Relaxed surfaces of MgCo4P12O36 (P1)

Miller indices refer to the conventional cell with roughly a = 8.5 Å, b = 8.6 Å, c = 8.7 Å, alpha = 91.1°, beta = 90.5°, gamma = 90.1°. A slab's termination, or an adsorbate's site, needn't be the most stable one. Unless it was free, the lattice is the bulk crystal's, which may come from another functional.

A (101) slab (8 Co, 2 Mg, 72 O and 24 P atoms, net moment 28 μB), relaxed in r2SCAN with the first 38 atoms held:
106
Lattice="8.4617 0 0 -0.2096 12.0542 0 0 0 26.6909" pbc="T T F"
O 4.957 0.676 11.246
O 7.001 7.887 11.208
O 1.167 6.756 11.267
O 3.801 4.676 11.634
O -0.019 11.133 11.647
O 3.512 7.477 11.904
O 8.28 1.869 11.964
Co 2.021 10.737 11.972
P 5.168 11.376 11.959
O 4 10.518 12.229
O 0.047 4.781 12.281
P 0.755 6.049 12.632
P 6.721 7.573 12.769
O 5.798 6.414 12.92
O 6.052 11.746 13.131
O 6.164 3.157 13.15
Co 3.891 5.998 13.222
O 8.184 7.105 13.237
Mg 8.274 0.292 13.289
O 1.934 0.466 13.362
O 6.449 8.874 13.432
O 3.91 2.066 13.477
O 1.937 5.973 13.541
Co 8.1 3.333 13.56
O 1.601 9.595 13.586
O 1.554 2.913 13.883
P 2.444 1.731 14.009
P 4.985 3.123 14.062
O 4.303 4.403 14.407
O 8.156 10.851 14.687
O 7.739 1.626 14.796
O 4.017 7.193 14.842
P 0.88 9.931 14.844
Co 6.089 10.384 14.806
O 7.954 4.455 15.226
O 4.195 10.228 15.164
O 5.413 2.397 15.423
O 2.782 1.364 15.516
O 2.205 6.362 7.232
O 6.367 8.998 7.197
O 3.963 8.169 7.42
O 1.612 3.329 7.503
O 1.505 8.761 7.752
P 2.527 7.613 7.894
Co 8.133 8.929 7.883
P 5.086 9.131 8.045
O 4.59 10.451 8.386
O 4.094 1.059 8.836
P 1.019 3.701 8.766
O 8.177 4.508 8.839
O 7.733 7.364 8.886
O 4.474 3.985 9.25
Co 6.351 4.292 9.268
O 7.976 10.251 9.275
O 5.431 8.301 9.403
O 2.785 7.365 9.48
O 0.662 2.359 9.644
O 2.048 4.374 9.836
P 6.562 7.307 9.821
O 7.596 0.507 9.916
O 5.984 5.954 10.036
P 3.703 0.98 10.228
O 6.674 2.737 10.232
P 3.478 3.924 10.385
P 7.568 11.081 10.419
P 7.906 1.945 10.511
O 2.603 0.017 10.685
O 3.248 2.406 10.824
O 1.839 9.154 10.908
O 6.113 10.659 10.883
P 2.396 7.759 10.954
O 0.439 8.603 15.603
P 6.626 1.403 15.807
O 6.146 0.006 15.933
O 7.313 6.765 15.947
O 1.855 10.575 15.91
P 3.493 7.217 16.218
O 6.541 9.13 16.321
P 7.521 5.251 16.381
P 3.33 10.158 16.36
O 2.27 6.412 16.543
P 7.678 8.217 16.558
O 3.127 8.644 16.78
O 1.49 3.055 16.88
O 6.06 4.832 16.883
P 2.29 1.795 16.953
O 7.085 1.948 17.208
O 4.67 6.869 17.248
O 1.316 0.627 17.323
Co 2.057 4.757 17.364
O -0.033 5.226 17.619
O 3.643 10.883 17.614
O 3.511 1.856 17.812
P 5.089 5.521 17.974
O 8.132 7.987 17.965
O 3.879 4.684 18.197
O 0.138 10.77 18.661
P 0.942 0.037 18.807
Co 4.014 0.312 18.831
P 6.907 1.74 18.826
Mg 7.741 6.442 18.989
O 5.872 0.652 19.062
O 5.92 5.961 19.141
O 8.346 1.163 19.269
O 6.736 3.063 19.425
O 2.213 0.236 19.625

A (001) slab (8 Co, 2 Mg, 72 O and 24 P atoms, net moment 28 μB), relaxed in r2SCAN with the first 60 atoms held:
106
Lattice="8.3903 0 0 0.0137 8.4616 0 0 0 33.3286" pbc="T T F"
O 0.458 2.064 11.605
P 2.936 6.912 11.819
O 3.6 8.374 11.813
O 7.78 6.302 12.71
P 7.156 7.77 12.705
O 4.678 4.206 13
O 2.498 6.641 13.212
Co 0.145 2.216 13.521
O 6.618 2.593 13.528
O 0.484 4.196 13.543
O 5.771 7.539 13.462
O 8.022 0.177 13.576
O 2.095 1.793 13.834
P 5.712 3.71 13.938
P 8.083 5.365 13.967
O 6.625 4.947 14.435
O 4.222 0.624 14.527
P 5.171 7.845 14.901
P 2.757 1.072 14.955
O 0.272 6.247 15.052
O 5.056 3.284 15.319
Co 2.421 6.281 15.253
O 2.783 4.386 15.392
O 4.347 6.71 15.359
O 2.013 8.349 15.503
Mg 8.358 8.261 15.591
O 8.278 1.921 15.766
O 6.308 8.269 15.79
O 3.079 2.04 16.161
P 3.715 3.519 16.163
O 7.243 3.898 16.989
P 7.855 2.432 17.122
O 2.053 6.151 17.236
O 6.249 6.153 17.54
O 4.099 3.794 17.562
O 0.109 7.725 17.599
O 6.935 1.543 17.878
O 0.798 2.767 17.916
Co 6.422 8.089 17.953
O 4.482 0.04 18.091
P 0.971 6.599 18.139
P 6.922 4.974 18.154
O 0.013 5.399 18.588
O 2.376 1.163 18.791
P 3.845 0.748 19.242
P 1.472 2.383 19.305
O 6.271 4.293 19.309
Co 4.307 3.884 19.618
O 1.552 6.999 19.556
O 3.804 5.792 19.704
O 4.55 1.929 19.823
O 2.33 3.508 19.752
O 6.825 7.943 19.92
O 0.408 1.868 20.211
P 2.886 6.716 20.425
O 3.55 8.179 20.419
O 7.729 6.106 21.316
P 7.106 7.574 21.312
O 4.628 4.01 21.606
O 2.448 6.445 21.818
O 8.222 2.299 6.934
P 7.854 2.616 8.298
O 7.147 4.078 8.377
O 1.968 5.985 8.704
O 6.256 6.414 8.921
O 6.941 1.626 9.046
O 0.138 7.79 9.096
O 0.745 2.867 9.247
Co 6.65 8.281 9.365
O 4.635 0.202 9.518
P 6.862 5.158 9.5
P 0.981 6.622 9.555
O 2.424 1.302 10.113
O 8.268 5.506 10.119
O 6.019 4.463 10.547
P 3.907 0.914 10.604
P 1.471 2.505 10.584
O 2.377 3.664 10.948
O 1.594 7.102 10.983
Co 4.242 4.082 11.139
O 3.872 5.986 11.118
O 4.546 2.127 11.2
O 6.854 8.168 11.325
Co 0.079 2.112 22.056
O 5.72 7.416 22.111
O 0.433 4.024 22.172
O 8.024 8.441 22.152
O 6.532 2.375 22.311
P 5.605 3.518 22.618
P 8.008 5.177 22.6
O 1.907 1.565 22.706
O 6.562 4.763 23.085
O 4.115 0.45 23.289
P 5.201 7.745 23.596
O 0.223 6.035 23.691
Co 2.555 6.108 23.734
P 2.667 0.899 23.801
O 4.9 3.172 23.978
O 4.432 6.58 24.114
Mg 8.304 7.927 24.054
O 2.621 4.269 24.249
O 1.919 8.149 24.368
O 6.372 8.219 24.398
O 2.999 1.889 24.966
P 3.64 3.421 24.974
O 4.094 3.719 26.318

A (1-10) slab (8 Co, 2 Mg, 72 O and 24 P atoms, net moment 26 μB), relaxed in r2SCAN with the first 37 atoms held:
106
Lattice="8.6086 0 0 0.2416 11.9234 0 0 0 26.0639" pbc="T T F"
O 7.729 8.353 10.921
O 5.035 9.36 11.004
O 6.671 5.288 11.246
O 6.48 11.338 11.427
O 1.908 11.918 11.408
O 2.695 8.512 11.475
P 5.079 10.865 11.563
Co 8.529 11.606 11.601
O 6.637 2.561 11.717
P 1.652 4.458 12.194
O 2.434 5.722 12.159
P 8.125 8.566 12.455
O 8.614 9.943 12.664
O 2.43 3.265 12.894
Co 6.661 4.205 12.871
O 0.306 4.55 12.87
O 4.373 10.888 12.874
O 0.389 7.446 12.951
Co 2.555 7.45 13.133
O 6.69 8.39 13.113
O 8.467 0.769 13.192
O 4.747 4.131 13.224
O 4.24 1.622 13.437
O 4.522 7.229 13.499
P 3.824 3.034 13.626
O 6.766 6.011 13.943
P 5.92 7.265 13.942
Mg 0.178 6.011 14.415
O 2.187 8.953 14.38
O 2.034 0.217 14.517
P 0.644 0.712 14.455
O 6.973 3.124 14.549
Co 4.328 11.888 14.576
O 6.31 11.533 14.692
O 2.197 6.252 14.868
O 0.679 2.209 15.046
O 3.332 3.272 15.134
O 5.051 9.609 6.917
O 0.279 6.086 7.095
O 5.047 2.544 7.207
O 7.133 0.93 7.512
Co 3.29 1.606 7.538
O 4.646 7.157 7.62
O 4.643 0.279 7.86
P 5.734 1.353 7.877
P 4.937 8.599 7.943
O 2.061 2.931 8.405
P 0.718 6.466 8.423
Mg 8.548 0.122 8.58
O 0.296 8.062 8.726
O 6.06 5.36 8.78
O 6.412 8.55 8.835
O 1.986 0.258 8.889
Co 4.133 5.88 8.935
O 2.14 6.343 8.896
O 3.775 8.956 9.067
P 7.796 8.881 9.429
O 8.211 10.323 9.395
O 5.809 1.78 9.475
O 7.577 3.54 9.597
O 8.436 5.825 9.623
P 2.613 3.272 9.757
O 3.793 4.183 9.813
P 7.075 5.057 9.818
O 8.128 1.19 10.192
P 2.562 0.393 10.301
P 7.029 2.244 10.331
O 4.186 11.59 10.426
O 3.035 1.914 10.483
O 4.491 7.006 10.466
P 3.886 8.376 10.562
O 1.47 3.833 10.726
O 5.942 7.873 15.424
P 8.126 3.159 15.505
O 7.715 9.603 15.582
O 4.04 10.221 15.599
O 8.655 11.863 15.579
O 0.13 4.534 15.679
P 2.859 9.298 15.684
P 7.257 11.158 15.765
O 8.253 7.194 16.041
O 3.962 1.161 16.287
P 2.747 6.46 16.279
P 7.219 8.263 16.276
O 4.088 5.637 16.413
O 3.351 7.929 16.351
P 3.489 2.542 16.532
O 1.81 9.819 16.748
O 7.996 2.568 16.961
O 2.105 2.764 17.225
O 6.412 5.145 17.249
O 6.871 11.344 17.206
O 4.571 3.375 17.291
Co 8.433 5.52 17.421
O 1.757 6.196 17.363
P 4.955 4.96 17.637
O 6.864 8.513 17.705
P 0.641 2.704 18.08
P 2.161 10.248 18.326
O 2.721 11.649 18.332
Co 7.657 10.14 18.451
O 0.453 4.116 18.572
O 3.267 9.381 18.835
O 0.596 1.53 18.929
O 4.465 5.328 18.951
O 0.802 10.085 18.996

A (110) slab (16 Co, 4 Mg, 144 O and 48 P atoms, net moment 54 μB), relaxed in r2SCAN with the first 72 atoms held:
212
Lattice="11.9066 0 0 -0.2079 17.216 0 0 0 26.316" pbc="T T F"
O 0.891 3.099 11.003
O 0.787 11.707 11.003
O 4.841 4.669 11.27
O 4.737 13.277 11.27
O 10.363 0.026 11.403
Co 10.468 6.471 11.401
O 10.259 8.634 11.403
Co 10.364 15.079 11.401
O 1.55 0.769 11.639
P 11.316 3.115 11.593
O 10.855 4.508 11.625
O 1.446 9.377 11.639
P 11.212 11.723 11.593
O 10.751 13.116 11.625
O 7.525 4.607 11.738
O 7.421 13.215 11.738
O 4.64 0.439 12.121
O 4.536 9.047 12.121
P 5.807 8.277 12.189
P 5.704 16.885 12.189
P 1.688 6.305 12.445
P 1.584 14.913 12.445
O 0.281 6.85 12.614
O 0.177 15.458 12.614
O 5.882 6.887 12.684
O 5.778 15.495 12.684
O 11.317 2.27 12.847
O 11.213 10.878 12.847
Mg 11.812 0.255 12.85
Co 5.965 4.836 12.936
O 2.768 7.218 12.881
Mg 11.708 8.863 12.85
Co 5.861 13.444 12.936
O 2.664 15.826 12.881
O 7.022 0.528 12.96
O 6.918 9.136 12.96
O 9.478 6.58 13.122
O 9.374 15.188 13.122
Co 3.038 0.6 13.194
O 1.813 4.903 13.168
Co 2.934 9.208 13.194
O 1.709 13.511 13.168
O 6.101 2.855 13.292
O 5.997 11.463 13.292
O 8.612 2.332 13.547
O 2.837 2.647 13.461
O 8.508 10.94 13.547
O 2.733 11.255 13.461
P 7.18 1.925 13.697
P 7.077 10.533 13.697
P 2.952 4.049 13.935
O 4.255 4.77 13.922
P 2.848 12.657 13.935
O 4.151 13.378 13.922
O 10.257 0.108 14.299
O 10.153 8.716 14.299
O 1.282 0.373 14.364
P 9.493 7.362 14.385
O 1.178 8.981 14.364
P 9.389 15.97 14.385
Co 10.228 2.362 14.644
O 7.056 5.179 14.613
Co 10.124 10.97 14.644
O 6.952 13.788 14.613
O 10.557 4.279 14.721
O 10.453 12.887 14.721
O 4.089 0.527 14.866
O 3.985 9.135 14.866
O 8.02 7.507 14.979
O 7.916 16.115 14.979
O 6.944 1.458 15.226
O 6.84 10.066 15.226
O 3.946 6.859 7.079
O 0.409 11.697 7.077
O 3.883 15.442 7.076
O 8.928 5.11 7.175
O 8.782 11.579 7.246
O 0.185 3.037 7.273
Co 8.952 0.551 7.524
O 8.771 2.495 7.452
O 8.809 14.255 7.474
O 2.788 2.659 7.586
O 2.914 11.232 7.708
P 8.743 3.896 7.926
P 8.686 12.867 7.894
P 1.474 11.557 8.042
P 1.399 2.97 8.07
O 7.182 8.352 8.345
P 3.576 7.305 8.405
P 3.492 15.9 8.395
O 7.18 17.141 8.388
O 1.982 6.882 8.72
O 1.909 15.524 8.723
O 3.853 0.137 8.806
Co 4.213 2.093 8.823
O 4.725 4.021 8.805
O 4.736 12.671 8.808
O 10.252 0.383 8.894
O 1.592 4.408 8.915
O 3.682 8.719 8.91
O 10.305 8.987 8.854
Co 4.265 10.681 8.938
O 1.594 13.03 8.917
O 1.19 1.705 9.181
O 1.138 10.358 9.15
O 8.388 3.928 9.438
O 8.323 12.7 9.443
O 6.089 1.819 9.501
P 1.212 5.81 9.52
P 6.978 9.136 9.546
O 5.991 10.329 9.47
P 1.152 14.402 9.507
P 7.004 0.661 9.65
O 6.545 5.558 9.6
O 4.257 6.41 9.6
O 11.621 14.724 9.643
O 4.159 15.052 9.612
O 11.685 6.116 9.688
O 6.447 14.293 9.674
P 5.015 5.063 9.837
P 4.954 13.705 9.851
P 9.861 9.444 10.152
P 9.904 0.883 10.263
O 8.854 6.267 10.305
O 8.276 9.745 10.267
O 8.354 1.197 10.362
P 7.838 5.193 10.401
P 7.759 13.846 10.425
O 8.707 15.004 10.409
O 3.228 2.327 10.514
O 10.497 2.337 10.452
O 3.139 10.942 10.531
O 10.38 10.956 10.49
P 1.816 1.871 10.62
P 1.719 10.486 10.618
O 6.415 8.211 10.733
O 6.299 16.83 10.696
O 1.922 5.801 10.951
O 1.829 14.426 10.951
O 2.388 4.059 15.438
O 2.279 12.684 15.443
P 7.014 6.364 15.527
P 6.921 14.971 15.537
O 10.202 6.6 15.593
O 10.102 15.21 15.585
P 0.957 0.947 15.737
O -0.012 2.087 15.691
O 0.533 5.673 15.677
O 5.7 7.055 15.722
P 0.846 9.527 15.747
O 11.744 10.631 15.742
O 0.429 14.309 15.679
O 5.597 15.659 15.703
P 10.909 5.205 15.82
P 10.801 13.82 15.816
P 3.845 1.027 16.237
O 9.056 2.42 16.241
P 3.708 9.644 16.226
O 8.959 10.976 16.33
O 2.311 1.419 16.416
O 4.512 2.442 16.432
P 1.862 5.178 16.407
O 2.785 6.355 16.441
O 2.195 10.08 16.379
O 4.4 11.058 16.417
P 1.777 13.833 16.391
O 2.707 15.008 16.375
P 7.536 10.628 16.523
P 7.68 1.963 16.552
O 0.442 8.383 16.746
O 0.257 17.042 16.731
O 7.63 6.015 16.937
O 6.657 11.861 16.933
O 7.51 14.584 16.931
O 6.794 3.244 16.954
O 10.643 4.81 17.244
Co 4.557 6.49 17.171
O 10.552 13.431 17.246
Co 4.461 15.168 17.163
O 4.135 8.728 17.348
O 4.28 0.114 17.366
O 7.458 0.887 17.549
P 5.339 3.198 17.608
O 4.792 4.58 17.646
O 7.351 9.537 17.594
P 5.181 11.842 17.591
O 4.64 13.22 17.594
O 1.518 4.542 17.722
O 1.44 13.267 17.743
O 10.401 0.545 18.228
P 11.845 0.104 18.292
Co 9.101 8.871 18.299
P 0.257 8.56 18.413
P 7.298 6.297 18.542
O 5.927 7.093 18.517
O 10.83 9.333 18.501
Co -0.108 14.191 18.468
O 5.788 15.626 18.504
Mg 5.905 0.416 18.55
Co -0.016 5.338 18.568
Mg 5.633 9.047 18.554
P 7.182 14.835 18.564
O 5.325 2.312 18.807
O 5.198 10.958 18.792
O 0.703 1.252 18.866
O -0.026 7.12 18.887
O 8.354 7.324 18.98
O 1.429 9.211 18.988
O -0.045 15.969 18.957
O 8.235 15.725 19.102
O 6.995 13.486 19.151
O 7.288 5.027 19.254

A (011) slab (8 Co, 2 Mg, 72 O and 24 P atoms, net moment 28 μB), relaxed in r2SCAN with the first 56 atoms held:
106
Lattice="8.3903 0 0 0.0639 12.2074 0 0 0 28.9118" pbc="T T F"
O 4.235 1.136 11.399
O 6.335 6.573 11.411
O 6.313 9.14 11.468
Mg 8.422 12.009 11.571
O 2.077 12.133 11.571
O 2.109 2.454 11.732
O 0.077 7.866 11.68
O 6.371 11.875 11.719
Co 0.158 2.975 11.807
P 2.771 1.152 12.018
O 6.632 3.237 12.078
P 1.035 9.033 12.207
O 0.172 10.213 12.618
O 3.868 7.358 12.748
O 4.692 4.753 12.84
Co 6.486 10.222 13.125
O 8.291 1.182 13.192
P 5.725 3.74 13.156
O 0.498 4.363 13.219
O 1.616 8.318 13.494
O 4.559 10.417 13.514
O 3.092 0.988 13.555
O 5.07 2.464 13.836
P 2.95 7.505 13.911
O 7.793 6.444 14.112
P 8.097 4.893 14.344
O 6.639 4.267 14.381
O 6.889 8.732 14.418
O 7.013 11.632 14.423
P 7.869 0.589 14.513
P 3.728 2.036 14.6
O 2.797 3.195 14.664
O 2.512 6.331 14.708
P 3.923 10.108 14.83
O 2.454 10.72 14.802
O 3.614 8.546 14.938
P 7.17 7.489 15.144
O 0.812 0.267 15.313
O 7.256 1.722 15.453
O 5.784 6.792 15.518
O 0.285 4.754 15.736
O 4.113 1.245 15.786
Co 2.435 4.637 15.902
P 1.55 11.223 16.027
O 4.627 10.536 16.075
O 4.361 4.866 16.279
O 0.486 10.219 16.306
O 8.049 7.491 16.374
P 5.185 5.994 16.754
P 6.935 1.664 17.037
O 2.408 11.706 17.137
O 2.066 3.146 17.216
Co 4.385 12.067 17.308
O 6.285 0.367 17.376
O 6.263 2.934 17.433
O 4.249 7.137 17.364
O 8.092 7.441 7.118
O 8.357 10.292 7.388
O 4.441 3.829 7.557
O 7.993 0.452 8.193
Co 6.009 4.253 8.424
P 0.396 11.19 8.445
O 7.058 2.705 8.465
P 7.894 6.927 8.45
O 1.948 11.493 8.493
O 6.99 5.697 8.621
O 2.372 4.701 8.705
P 3.592 3.648 8.861
O 3.1 2.302 9.134
P 7.304 1.422 9.186
O 0.871 6.56 9.209
O 5.865 0.799 9.537
O 7.26 7.981 9.493
O 4.609 4.327 9.878
P 1.562 5.326 9.917
O 0.133 10.884 9.929
Co 2.516 10.844 10.1
O 4.418 11.125 10.219
O 0.529 4.386 10.436
O 8.101 1.496 10.469
P 5.202 0.027 10.757
O 2.555 5.913 10.886
P 6.987 7.88 11.053
O 2.132 9.322 11.226
Co 4.39 5.985 11.425
Mg 8.215 5.472 17.543
O 1.959 5.943 17.538
Co 0.3 8.898 17.627
O 0.063 1.619 17.66
O 6.302 5.784 17.711
O 2.157 8.442 17.807
P 2.791 7.102 18.049
P 0.97 2.821 18.173
O 0.193 3.964 18.71
O 7.079 9.24 18.694
O 3.856 1.111 18.832
O 4.867 10.613 18.79
P 5.68 9.445 19.119
O 1.604 2.084 19.495
O 3.111 6.87 19.557
P 2.946 1.441 19.929
O 5.145 8.342 19.988
O 2.723 9.194 20.553
P 3.505 7.979 20.746
O 3.106 1.278 21.353
O 3.884 7.229 21.925

A (011) slab (12 Co, 3 Mg, 108 O and 36 P atoms, net moment 42 μB), relaxed in r2SCAN with the first 57 atoms held:
159
Lattice="8.3903 0 0 0.0639 12.2074 0 0 0 34.8772" pbc="T T F"
O 6.639 4.267 14.381
O 6.889 8.732 14.418
O 7.013 11.632 14.423
P 7.869 0.589 14.513
P 3.728 2.036 14.6
O 2.797 3.195 14.664
O 2.512 6.331 14.708
P 3.923 10.108 14.83
O 2.454 10.72 14.802
O 3.614 8.546 14.938
P 7.17 7.489 15.144
O 0.812 0.267 15.313
O 7.256 1.722 15.453
O 5.784 6.792 15.518
O 0.285 4.754 15.736
O 4.113 1.245 15.786
Co 2.435 4.637 15.902
P 1.55 11.223 16.027
O 4.627 10.536 16.075
O 4.361 4.866 16.279
O 0.486 10.219 16.306
O 8.049 7.491 16.374
P 5.185 5.994 16.754
P 6.935 1.664 17.037
O 2.408 11.706 17.137
O 2.066 3.146 17.216
Co 4.385 12.067 17.308
O 6.285 0.367 17.376
O 6.263 2.934 17.433
O 4.249 7.137 17.364
Mg 8.372 5.802 17.537
O 2.027 5.927 17.537
O 0.027 1.66 17.645
O 6.321 5.668 17.684
O 2.123 8.455 17.697
Co 0.172 8.976 17.773
P 2.785 7.153 17.983
O 6.646 9.238 18.044
P 0.985 2.827 18.173
O 0.122 4.007 18.583
O 3.818 1.151 18.713
O 4.705 10.754 18.806
Co 6.435 4.016 19.091
P 5.739 9.741 19.122
O 8.305 7.184 19.157
O 0.512 10.364 19.184
O 1.566 2.111 19.459
O 4.509 4.211 19.48
O 3.106 6.989 19.521
O 5.084 8.465 19.801
P 2.9 1.299 19.877
O 7.743 0.238 20.078
O 6.653 10.268 20.346
P 8.11 10.895 20.309
O 6.839 2.525 20.383
O 6.963 5.426 20.388
P 7.882 6.59 20.479
O 8.207 7.644 7.099
O 8.256 10.428 7.378
O 4.492 3.96 7.57
O 8.056 0.591 8.2
O 6.941 5.889 8.435
P 7.901 7.084 8.391
P 0.378 11.283 8.432
Co 6.058 4.364 8.526
O 1.938 11.51 8.462
O 7.041 2.801 8.559
O 2.399 4.86 8.672
P 3.606 3.786 8.833
O 3.079 2.457 9.13
P 7.32 1.488 9.22
O 0.829 6.656 9.212
O 7.252 8.125 9.449
O 5.9 0.794 9.503
O 4.609 4.449 9.89
P 1.544 5.424 9.88
O 0.117 10.981 9.92
Co 2.464 10.88 10.097
O 4.38 11.168 10.161
O 0.518 4.443 10.352
O 8.095 1.548 10.515
P 5.188 0.043 10.709
O 2.501 5.975 10.906
P 6.915 7.934 10.988
O 2.067 9.299 11.137
O 6.214 6.622 11.187
O 4.263 1.195 11.33
Co 4.345 5.944 11.446
O 2.021 0.023 11.524
O 6.238 9.154 11.51
Mg 8.379 12.033 11.617
O 8.391 7.86 11.653
O 6.308 11.877 11.709
O 2.161 2.552 11.8
Co 0.241 3.077 11.755
P 2.816 1.235 11.984
O 6.666 3.264 12.064
P 0.999 9 12.154
O 0.201 10.201 12.607
O 4.688 4.683 12.84
O 3.901 7.356 12.763
Co 6.472 10.228 13.136
O 8.291 1.185 13.201
P 5.757 3.698 13.161
O 0.515 4.4 13.22
O 1.632 8.293 13.418
O 3.137 0.997 13.518
O 4.544 10.418 13.508
O 5.097 2.443 13.848
P 2.962 7.5 13.906
O 7.783 6.446 14.107
P 8.1 4.901 14.346
P 3.743 8.051 20.565
O 2.462 0.125 20.672
O 2.828 9.219 20.685
P 3.901 3.883 20.807
O 2.436 4.515 20.833
O 3.561 2.337 20.899
P 7.071 1.268 21.108
O 0.872 6.297 21.239
O 7.33 7.729 21.411
O 5.67 0.594 21.47
O 4.155 7.256 21.739
O 0.26 10.692 21.718
O 4.646 4.25 22.049
P 1.549 5.105 22.026
Co 2.426 10.645 21.972
O 7.912 1.283 22.349
O 0.432 4.181 22.374
O 4.348 10.926 22.365
P 5.118 12.118 22.792
P 7.054 7.744 23.007
O 2.429 5.588 23.125
Co 4.451 5.892 23.17
O 4.075 1.051 23.329
O 2.2 9.022 23.286
O 6.548 9.104 23.286
O 6.319 6.504 23.371
Co 0.131 2.697 23.496
Mg 7.664 10.737 23.54
O 2.012 11.854 23.527
O 0.136 7.574 23.639
O 1.929 2.186 23.747
O 6.211 11.951 23.788
P 2.626 0.887 24.024
P 1.128 8.684 24.248
O 6.972 3.039 24.631
O 4.824 4.487 24.741
O 4.017 7.126 24.797
O 0.344 9.798 24.845
P 5.581 3.28 25.061
O 2.966 0.733 25.54
O 1.686 7.821 25.509
O 5.01 2.198 25.93
P 3.024 7.108 25.871
O 2.596 3.119 26.394
P 3.345 1.898 26.669
O 3.084 6.614 27.224
O 3.688 1.217 27.9

A (110) slab (8 Co, 2 Mg, 72 O and 24 P atoms, net moment 26 μB), relaxed in r2SCAN with the first 36 atoms held:
106
Lattice="8.6086 0 0 0.1438 11.9057 0 0 0 26.2895" pbc="T T F"
O 5.52 0.928 11.003
O 3.998 4.897 11.27
O 8.707 10.363 11.403
Co 2.264 10.545 11.401
O 7.859 1.559 11.639
O 4.232 10.909 11.625
P 5.63 11.352 11.593
O 4.093 7.58 11.738
O 8.225 4.645 12.121
P 0.403 5.907 12.189
P 2.324 1.764 12.445
O 1.763 0.364 12.614
O 1.793 5.965 12.684
O 6.476 11.343 12.847
O 1.424 2.855 12.881
Co 3.845 6.023 12.936
Mg 8.497 11.814 12.85
O 8.165 7.028 12.96
O 2.143 9.557 13.122
O 3.728 1.872 13.168
Co 8.046 3.045 13.194
O 5.827 6.135 13.292
O 5.996 2.869 13.461
O 6.381 8.64 13.547
P 6.77 7.203 13.697
P 4.596 3.001 13.935
O 3.89 4.312 13.922
O 8.624 10.258 14.299
O 8.251 1.286 14.364
P 1.362 9.581 14.385
O 3.515 7.118 14.613
Co 6.371 10.256 14.644
O 4.457 10.608 14.721
O 8.131 4.095 14.866
O 1.199 8.11 14.979
O 7.234 6.961 15.226
O 1.892 4.052 7.065
O 3.433 9.007 7.234
O 5.562 0.17 7.308
O 6.044 8.834 7.347
O 5.98 2.775 7.543
Co 7.969 8.942 7.567
P 4.685 8.822 7.927
P 5.669 1.41 8.068
P 1.386 3.676 8.373
O 0.115 7.405 8.374
O 1.75 2.081 8.7
O 8.549 3.839 8.761
Co 6.569 4.231 8.801
O 4.612 4.756 8.785
O 4.215 1.633 8.908
O 8.325 10.239 8.89
O 6.917 1.201 9.181
O 4.731 8.469 9.428
P 2.815 1.285 9.511
O 6.848 6.108 9.508
O 2.222 4.343 9.606
O 3.118 6.606 9.598
O 2.591 11.764 9.641
P 8.017 7.006 9.656
P 3.61 5.061 9.839
O 2.385 8.886 10.301
P 7.837 9.91 10.275
P 3.476 7.889 10.422
O 7.496 8.365 10.37
O 6.393 10.523 10.449
O 6.318 3.253 10.505
P 6.758 1.843 10.623
O 0.473 6.509 10.683
O 2.824 1.982 10.939
O 4.571 2.428 15.439
P 2.333 7.1 15.534
O 2.132 10.288 15.58
O 6.531 0.007 15.694
O 2.926 0.601 15.695
P 7.678 0.968 15.739
O 1.629 5.785 15.706
P 3.533 10.964 15.823
P 7.623 3.855 16.236
O 6.312 9.088 16.244
P 3.427 1.943 16.404
O 7.209 2.326 16.41
O 2.266 2.891 16.393
O 6.211 4.537 16.423
P 6.741 7.704 16.552
O 0.193 0.476 16.725
O 5.447 6.834 16.935
O 2.717 7.69 16.933
Co 2.14 4.653 17.165
O 3.918 10.693 17.247
O 8.54 4.276 17.365
O 4.063 4.853 17.607
P 5.458 5.381 17.591
O 7.809 7.46 17.555
O 4.006 1.605 17.748
O 8.208 10.454 18.265
P 8.698 11.883 18.303
Co 3.109 0.053 18.499
Mg 8.244 5.887 18.547
O 1.645 5.99 18.5
P 2.447 7.367 18.55
O 6.336 5.343 18.795
O 1.313 0.182 18.931
O 7.44 0.783 18.89
O 1.593 8.451 19.095
O 3.781 7.176 19.178
